Relaxed crystal structures

Ba2LaIrO6 (R-3), relaxed in r2SCAN:
{"group": "R-3", "cell": {"a": 6.096, "c": 14.671}, "sites": [["Ba", "6c", 0, 0, 0.2479], ["La", "3b", 0, 0, 0.5], ["Ir", "3a", 0, 0, 0], ["O", "18f", 0.1905, 0.3022, 0.0766]]}

Li3La3Ir2O12 (P1), relaxed in r2SCAN:
{"group": "P1", "cell": {"a": 5.457, "b": 5.58, "c": 7.878, "alpha": 90.54, "beta": 89.48, "gamma": 89.54}, "sites": [["La", "1a", 0.491, 0.045, 0.25], ["La", "1a", 0.0086, 0.5459, 0.2566], ["La", "1a", 0.5078, 0.9542, 0.7459], ["Li", "1a", 1.042, 0.4131, 0.8212], ["Li", "1a", 0.0037, -0.0007, -0.0071], ["Li", "1a", 0.4922, 0.4962, 0.5137], ["Ir", "1a", -0.0037, 0.0145, 0.5062], ["Ir", "1a", 0.5068, 0.4965, -0.0094], ["O", "1a", 0.2199, 0.3033, 0.0457], ["O", "1a", 0.2839, 0.8095, 0.4693], ["O", "1a", 0.7937, 0.6779, 0.9488], ["O", "1a", 0.7052, 0.2045, 0.5229], ["O", "1a", 0.3135, 0.7873, 0.0315], ["O", "1a", 0.2061, 0.2788, 0.4454], ["O", "1a", 0.6884, 0.2005, 0.9691], ["O", "1a", 0.7987, 0.7394, 0.5413], ["O", "1a", 0.5744, 0.4986, 0.236], ["O", "1a", 0.9348, 0.981, 0.2587], ["O", "1a", 0.4066, 0.5034, 0.7622], ["O", "1a", 0.0689, 0.0572, 0.7392]]}

La2IrO6 (P21/c), relaxed in r2SCAN:
{"group": "P2_1/c", "cell": {"a": 8.741, "b": 5.499, "c": 5.348, "beta": 108.24}, "sites": [["La", "4e", 0.336, 0.4983, 0.1655], ["Ir", "2a", 0, 0, 0], ["O", "4e", 0.2189, 0.075, 0.0976], ["O", "4e", -0.0572, 0.296, 0.1746], ["O", "4e", 0.5082, 0.2492, 0.5051]]}

La2IrO6 (P-3), relaxed in r2SCAN:
{"group": "P-3", "cell": {"a": 5.547, "c": 4.232}, "sites": [["La", "2d", "1/3", "2/3", 0.7346], ["Ir", "1a", 0, 0, 0], ["O", "6g", 0.2279, 0.3386, 0.2357]]}

LaLuIrO6 (P312), relaxed in r2SCAN:
{"group": "P312", "cell": {"a": 5.42, "c": 5.122}, "sites": [["La", "1a", 0, 0, 0], ["Lu", "1d", "1/3", "2/3", 0.5], ["Ir", "1f", "2/3", "1/3", 0.5], ["O", "6l", 0.3778, 0.0358, 0.2848]]}

LaBiIrO6 (P3), relaxed in r2SCAN:
{"group": "P3", "cell": {"a": 5.582, "c": 4.392}, "sites": [["La", "1b", "1/3", "2/3", 0.735], ["Bi", "1c", "2/3", "1/3", 0.1984], ["Ir", "1a", 0, 0, 0.0863], ["O", "3d", 0.2418, 0.331, 0.3056], ["O", "3d", -0.237, -0.3344, -0.1504]]}

LaBiIrO6 (Pc), relaxed in r2SCAN:
{"group": "Pn", "cell": {"a": 5.408, "b": 6.273, "c": 7.729, "beta": 94.05}, "sites": [["La", "2a", 0.491, 0.8345, 0.25], ["Bi", "2a", 0.0445, 0.3361, 0.241], ["Ir", "2a", 0.5294, 0.2482, 0.0088], ["O", "2a", 0.2276, 0.0995, 0.0568], ["O", "2a", 0.8385, 0.3952, -0.0234], ["O", "2a", 0.3842, 0.5072, 0.0873], ["O", "2a", 0.6689, -0.0158, -0.0649], ["O", "2a", 0.6703, 0.1873, 0.2419], ["O", "2a", 0.4124, 0.3146, -0.2252]]}

LaBiIrO6 (P-1), relaxed in r2SCAN:
{"group": "P-1", "cell": {"a": 5.585, "b": 7.029, "c": 8.531, "alpha": 52.29, "beta": 90.18, "gamma": 113.4}, "sites": [["La", "2i", 0.6728, 0.3527, 0.7139], ["Bi", "2i", 0.66, 0.3163, 0.1809], ["Ir", "2i", 0.0017, -0.0063, 0.2493], ["O", "2i", 0.2518, 0.3448, 0.1849], ["O", "2i", -0.3242, -0.1044, 0.4127], ["O", "2i", 0.1097, -0.2256, 0.4783], ["O", "2i", -0.2245, -0.332, 0.2952], ["O", "2i", 0.3524, 0.0978, 0.0822], ["O", "2i", -0.0937, 0.2506, 0.0108]]}

LaRuIrO6 (P312), relaxed in r2SCAN:
{"group": "P312", "cell": {"a": 5.234, "c": 5.143}, "sites": [["La", "1a", 0, 0, 0], ["Ru", "1d", "1/3", "2/3", 0.5], ["Ir", "1f", "2/3", "1/3", 0.5], ["O", "6l", 0.3656, -0.0018, 0.293]]}

KRuIrO6 (P312), relaxed in r2SCAN:
{"group": "P312", "cell": {"a": 5.227, "c": 5.789}, "sites": [["K", "1a", 0, 0, 0], ["Ru", "1d", "1/3", "2/3", 0.5], ["Ir", "1f", "2/3", "1/3", 0.5], ["O", "6l", 0.3841, 0.0011, 0.3215]]}

LiLaIrO5 (P-1), relaxed in r2SCAN:
{"group": "P-1", "cell": {"a": 8.433, "b": 5.503, "c": 4.417, "alpha": 95.35, "beta": 91.57, "gamma": 65.39}, "sites": [["La", "2i", 0.3978, 0.3258, 0.2655], ["Li", "2i", -0.0986, 0.5826, 0.2834], ["Ir", "2i", 0.192, -0.047, 0.0177], ["O", "2i", 0.0187, -0.13, 0.2114], ["O", "2i", 0.3903, -0.2241, 0.2605], ["O", "2i", -0.3305, -0.0809, 0.2022], ["O", "2i", 0.1294, 0.2926, 0.2684], ["O", "2i", -0.2702, 0.3845, 0.2251]]}

La2IrO6 (P2/c), relaxed in r2SCAN:
{"group": "P2/c", "cell": {"a": 8.485, "b": 5.799, "c": 5.579, "beta": 104.24}, "sites": [["La", "4g", 0.3461, 0.247, 0.4436], ["Ir", "2e", 0, 0.6458, 0.25], ["O", "2f", 0.5, 0.0089, 0.25], ["O", "2f", 0.5, 0.5073, 0.25], ["O", "4g", 0.1253, 0.4057, 0.0948], ["O", "4g", 0.1482, 0.1412, 0.7017]]}

LaBiIrO6 (P-1), relaxed in r2SCAN:
{"group": "P-1", "cell": {"a": 8.425, "b": 5.736, "c": 5.519, "alpha": 91.14, "beta": 103.57, "gamma": 92.21}, "sites": [["La", "2i", 0.3285, 0.2335, 0.4367], ["Bi", "2i", 0.3616, 0.7429, 0.958], ["Ir", "2i", 0.0073, 0.6462, 0.2559], ["O", "2i", 0.505, 0.0088, 0.2442], ["O", "2i", 0.4982, 0.5087, 0.2431], ["O", "2i", 0.1174, 0.394, 0.0948], ["O", "2i", 0.1344, 0.5811, 0.5941], ["O", "2i", 0.1297, 0.1316, 0.6858], ["O", "2i", 0.1717, 0.8554, 0.2189]]}

LaBiIrO6 (P21), relaxed in r2SCAN:
{"group": "P2_1", "cell": {"a": 5.353, "b": 6.401, "c": 7.687, "beta": 93.2}, "sites": [["La", "2a", 0.2148, 0.086, -0.0211], ["Bi", "2a", 0.2663, 0.8874, 0.4662], ["Ir", "2a", 0.2581, 0.5099, 0.7554], ["O", "2a", -0.0557, 0.3508, 0.7895], ["O", "2a", 0.5568, 0.6504, 0.7089], ["O", "2a", 0.1047, 0.7619, 0.8311], ["O", "2a", 0.4088, 0.2511, 0.6844], ["O", "2a", 0.3639, 0.4476, 0.9921], ["O", "2a", 0.1216, 0.5643, 0.5202]]}

LaBiIrO6 (Pc), relaxed in r2SCAN:
{"group": "Pc", "cell": {"a": 8.391, "b": 5.721, "c": 5.512, "beta": 103.63}, "sites": [["La", "2a", 0.335, 0.2426, 0.44], ["Bi", "2a", 0.6455, 0.7511, 0.5442], ["Ir", "2a", 0.0008, 0.6479, 0.2491], ["O", "2a", 0.5087, 0.0107, 0.2505], ["O", "2a", 0.504, 0.511, 0.2512], ["O", "2a", 0.1332, 0.4126, 0.0907], ["O", "2a", 0.8795, 0.5988, 0.9003], ["O", "2a", 0.1571, 0.1312, 0.7123], ["O", "2a", 0.8531, 0.8605, 0.3052]]}
